Relaxed surfaces of SrGa2Te2Se2 (Cccm)

Miller indices refer to the conventional cell with roughly a = 6.5 Å, b = 11.4 Å, c = 11.2 Å. A slab's termination, or an adsorbate's site, needn't be the most stable one. Unless it was free, the lattice is the bulk crystal's, which may come from another functional.

A (011) slab (12 Ga, 12 Se, 6 Sr and 12 Te atoms), relaxed in r2SCAN+rVV10:
42
Lattice="6.5159 0 0 0 16.0352 0 0 0 26.2141" pbc="T T F"
Te 5.238 0.64 7.48
Te 4.536 8.657 7.48
Se 1.953 3.444 7.763
Se 1.305 11.461 7.763
Ga 3.453 1.927 8.903
Ga 6.32 9.944 8.903
Ga 0.342 2.102 8.959
Ga 2.916 10.12 8.959
Sr 3.194 6.117 9.293
Sr 0.064 14.135 9.293
Se 1.844 0.663 10.255
Se 1.414 8.68 10.255
Te 5.061 3.424 10.39
Te 4.713 11.441 10.39
Te 1.707 4.563 11.798
Se 4.86 7.376 11.772
Te 1.551 12.581 11.798
Se 4.914 15.394 11.772
Ga 6.441 6.013 13.027
Ga 3.333 14.03 13.027
Sr 3.538 2.056 13.107
Sr 6.235 10.074 13.107
Ga 3.333 6.117 13.187
Ga 6.441 14.135 13.187
Se 4.914 4.754 14.442
Te 1.551 7.567 14.416
Se 4.86 12.771 14.442
Te 1.707 15.585 14.416
Te 5.061 0.689 15.824
Te 4.713 8.706 15.824
Se 1.844 3.449 15.959
Se 1.414 11.467 15.959
Sr 0.064 6.013 16.921
Sr 3.194 14.03 16.921
Ga 0.342 2.01 17.255
Ga 3.453 2.186 17.311
Ga 2.916 10.028 17.255
Ga 6.32 10.203 17.311
Se 1.953 0.669 18.452
Se 1.305 8.686 18.452
Te 5.238 3.473 18.734
Te 4.536 11.49 18.734

A (010) slab (16 Ga, 16 Se, 8 Sr and 16 Te atoms), relaxed in r2SCAN+rVV10:
56
Lattice="11.2897 0 0 0 13.0317 0 0 0 26.7873" pbc="T T F"
Sr 2.822 0 8.516
Te 11.173 1.417 8.468
Te 5.528 5.099 8.468
Sr 8.467 6.516 8.516
Te 0.117 7.933 8.468
Te 5.762 11.615 8.468
Ga 0.154 3.168 10.412
Ga 5.798 3.348 10.412
Ga 11.136 9.684 10.412
Ga 5.491 9.864 10.412
Se 7.626 1.796 10.531
Se 1.982 4.72 10.531
Se 3.663 8.312 10.531
Se 9.308 11.235 10.531
Ga 5.856 0.194 10.593
Se 3.936 1.75 10.62
Se 9.581 4.766 10.62
Ga 0.211 6.322 10.593
Ga 5.434 6.71 10.593
Se 7.354 8.266 10.62
Se 1.709 11.281 10.62
Ga 11.078 12.838 10.593
Te 11.288 1.579 12.503
Te 5.643 4.937 12.503
Te 0.002 8.095 12.503
Te 5.647 11.453 12.503
Sr 8.467 3.235 13.394
Sr 2.822 3.281 13.394
Sr 2.822 9.751 13.394
Sr 8.467 9.796 13.394
Te 5.647 1.579 14.284
Te 0.002 4.937 14.284
Te 5.643 8.095 14.284
Te 11.288 11.453 14.284
Ga 11.078 0.194 16.194
Se 1.709 1.75 16.168
Se 7.354 4.766 16.168
Ga 5.434 6.322 16.194
Ga 0.211 6.71 16.194
Se 9.581 8.266 16.168
Se 3.936 11.281 16.168
Ga 5.856 12.838 16.194
Se 9.308 1.796 16.256
Se 3.663 4.72 16.256
Se 1.982 8.312 16.256
Se 7.626 11.235 16.256
Ga 5.491 3.168 16.375
Ga 11.136 3.348 16.375
Ga 5.798 9.684 16.375
Ga 0.154 9.864 16.375
Sr 2.822 0 18.271
Te 5.762 1.417 18.319
Te 0.117 5.099 18.319
Sr 8.467 6.516 18.271
Te 5.528 7.933 18.319
Te 11.173 11.615 18.319

A (131) slab (16 Ga, 16 Se, 8 Sr and 16 Te atoms), relaxed in r2SCAN+rVV10:
56
Lattice="11.3113 0 0 5.6302 11.7565 0 0 0 26.4453" pbc="T T F"
Se 2.899 1.17 7.932
Ga 4.256 3.072 8.036
Te 9.656 9.003 7.99
Se 5.751 7.127 8.057
Te 6.706 2.992 8.164
Te 10.411 3.017 8.151
Sr 11.353 6.194 8.281
Te 13.204 8.989 8.413
Ga 7.242 8.909 8.569
Se 2.86 4.812 8.89
Ga 1.505 2.735 9.14
Se 5.771 10.691 9.13
Ga 4.362 8.729 9.212
Sr 11.282 11.664 9.409
Sr 5.847 5.258 10.644
Ga 9.831 2.485 10.654
Se 8.556 0.432 11.036
Ga 12.807 8.337 10.969
Se 11.448 6.302 11.284
Te 4.739 2.24 11.603
Te 12.288 2.209 11.646
Te 7.561 8.079 11.603
Te 3.939 7.962 11.715
Se 8.557 4.028 12.046
Se 11.415 9.934 12.158
Ga 10.036 7.973 12.327
Ga 7.273 1.988 12.384
Sr 5.649 10.819 12.373
Ga 4.242 1.534 14.061
Sr 11.495 4.459 14.072
Ga 7.109 7.305 14.119
Se 5.729 5.344 14.288
Se 8.588 11.25 14.399
Te 13.205 7.316 14.73
Te 6.776 1.281 14.842
Te 10.538 1.313 14.799
Te 9.584 7.199 14.842
Se 5.697 8.976 15.161
Se 2.959 3.089 15.409
Ga 4.338 6.941 15.477
Ga 1.683 1.036 15.791
Sr 11.298 10.02 15.801
Sr 5.863 3.614 17.036
Ga 12.783 6.549 17.234
Ga 10.01 0.786 17.306
Se 11.374 4.587 17.315
Se 14.285 10.466 17.555
Ga 9.903 6.369 17.876
Te 3.941 6.289 18.032
Sr 5.792 9.084 18.165
Te 1.103 0.504 18.295
Te 4.808 0.53 18.282
Ga 7.258 0.45 18.41
Se 11.394 8.151 18.389
Se 8.615 2.351 18.513
Te 7.489 6.275 18.455

A (011) slab (8 Ga, 8 Se, 4 Sr and 8 Te atoms), relaxed in r2SCAN+rVV10 with the first 8 atoms held:
28
Lattice="6.5159 0 0 0 16.0352 0 0 0 22.2054" pbc="T T F"
Se 1.629 0.699 10.432
Se 1.629 8.717 10.432
Te 4.851 3.432 10.497
Te 4.923 11.45 10.497
Te 1.665 4.654 11.709
Te 1.593 12.672 11.709
Se 4.887 7.387 11.773
Se 4.887 15.405 11.773
Te 5.06 0.641 7.593
Te 4.714 8.659 7.593
Se 1.777 3.405 7.829
Se 1.481 11.422 7.829
Ga 3.257 1.912 9.013
Ga 0.001 9.93 9.013
Ga 0.144 2.139 9.073
Ga 3.114 10.157 9.073
Sr 3.227 6.158 9.301
Sr 0.031 14.175 9.301
Sr 3.289 1.929 12.904
Sr 6.485 9.946 12.904
Ga 6.372 5.947 13.132
Ga 3.402 13.965 13.132
Ga 3.259 6.174 13.192
Ga 6.515 14.192 13.192
Se 4.739 4.682 14.376
Se 5.035 12.699 14.376
Te 1.456 7.446 14.612
Te 1.802 15.463 14.612

A (011) slab with S added as an adsorbate (8 Ga, 1 S, 8 Se, 4 Sr and 8 Te atoms), relaxed in r2SCAN+rVV10 with the first 14 atoms held:
29
Lattice="6.5159 0 0 0 16.0352 0 0 0 22.2054" pbc="T T F"
Te 5.06 0.641 6.343
Te 4.714 8.659 6.343
Se 1.777 3.405 6.579
Se 1.481 11.422 6.579
Ga 3.257 1.912 7.763
Ga 0.144 2.139 7.823
Ga 0.001 9.93 7.763
Ga 3.114 10.157 7.823
Sr 3.227 6.158 8.051
Sr 0.031 14.175 8.051
Se 1.629 0.699 9.182
Te 4.851 3.432 9.247
Se 1.629 8.717 9.182
Te 4.923 11.45 9.247
Te 1.727 12.721 10.492
Te 1.489 4.667 10.592
Se 4.71 7.417 10.757
Se 5.159 15.261 11.006
Sr 3.283 1.994 11.715
Sr 0.002 10.055 11.796
Ga 6.211 5.964 12.044
Ga 3.466 13.908 12.046
Ga 3.092 6.148 12.101
Ga 0.35 14.103 12.286
Se 4.241 11.889 13.137
Se 4.591 4.617 13.232
Te 1.307 7.426 13.526
Te 2.1 15.506 13.613
S 6.236 12.57 13.882
